Relaxed structures: Si0.8125Ge0.1875/Si0.375Ge0.625 on Si(001)

Each layer is strained to the substrate's lattice, and an alloy is one quasirandom cell.

A superlattice of the two layers (Ge37Si59), relaxed in r2SCAN:
96
Lattice="7.682 0 0 0 7.682 0 0 0 33.4517" pbc="T T T"
Si 7.656 3.847 0.681
Si 3.864 3.871 0.663
Si 0.028 7.677 0.692
Si 3.811 7.652 0.674
Si 5.756 3.875 2.044
Ge 5.756 7.645 2.044
Si 1.925 0 2.072
Ge 1.924 3.84 2.058
Ge 5.754 1.945 3.445
Si 1.928 1.899 3.454
Si 5.76 5.737 3.456
Si 1.922 5.781 3.452
Si 0.023 1.92 4.819
Si 3.819 1.92 4.84
Si 3.843 5.76 4.813
Si 7.68 5.76 4.802
Si 0.003 3.846 6.166
Si 3.839 3.848 6.186
Si 3.846 7.674 6.185
Si 7.679 7.676 6.165
Si 5.771 -0.001 7.541
Si 5.771 3.841 7.541
Si 1.913 3.868 7.524
Si 1.913 7.655 7.524
Ge 1.895 1.924 8.9
Si 5.787 1.917 8.902
Si 1.895 5.758 8.898
Si 5.787 5.764 8.9
Ge 3.867 1.922 10.313
Si 7.659 1.922 10.309
Si 0.003 5.761 10.281
Ge 3.837 5.761 10.284
Si 0.023 7.675 11.649
Si 3.863 3.85 11.7
Si 7.661 3.849 11.654
Si 3.817 7.674 11.695
Si 5.772 3.868 13.045
Ge 5.771 7.654 13.042
Ge 1.911 3.842 13.068
Si 1.909 7.68 13.055
Si 1.912 1.889 14.449
Si 5.769 5.739 14.445
Ge 5.77 1.945 14.453
Si 1.914 5.792 14.452
Si 0.028 1.914 15.843
Si 3.814 1.914 15.82
Si 3.848 5.768 15.798
Si 7.676 5.768 15.81
Si 3.831 3.847 17.148
Si 0.011 3.853 17.163
Si 3.865 7.677 17.177
Si 7.659 7.671 17.192
Ge 5.758 3.823 18.548
Si 5.757 0.016 18.565
Ge 1.926 3.881 18.567
Ge 1.926 7.643 18.572
Si 5.762 1.9 19.949
Ge 1.919 1.926 19.981
Si 1.945 5.756 20.017
Ge 5.736 5.783 19.986
Ge 3.876 1.923 21.384
Ge 7.645 1.923 21.394
Ge 0.022 5.758 21.409
Si 3.821 5.758 21.4
Ge 3.866 3.862 22.833
Ge 3.836 7.661 22.811
Ge 0.004 0.005 22.853
Ge 7.655 3.836 22.873
Ge 1.935 0.029 24.298
Ge 1.933 3.814 24.299
Si 5.748 3.848 24.275
Ge 5.748 7.675 24.274
Si 1.95 1.919 25.728
Ge 5.73 1.947 25.696
Ge 5.733 5.734 25.703
Ge 1.947 5.765 25.734
Ge 0.02 1.922 27.124
Si 3.822 1.922 27.123
Si 3.854 5.762 27.147
Ge 7.668 5.762 27.151
Si 3.866 0.007 28.492
Si 7.657 0.004 28.541
Si 0 3.839 28.53
Si 3.841 3.836 28.48
Si 5.748 0.027 29.896
Ge 5.749 3.812 29.908
Ge 1.933 3.87 29.9
Ge 1.933 7.655 29.9
Ge 1.925 1.924 31.326
Si 5.753 1.889 31.307
Si 1.95 5.759 31.333
Ge 5.73 5.795 31.316
Ge 7.649 1.915 32.742
Ge 0.027 5.767 32.729
Si 3.815 5.767 32.736
Ge 3.871 1.915 32.752
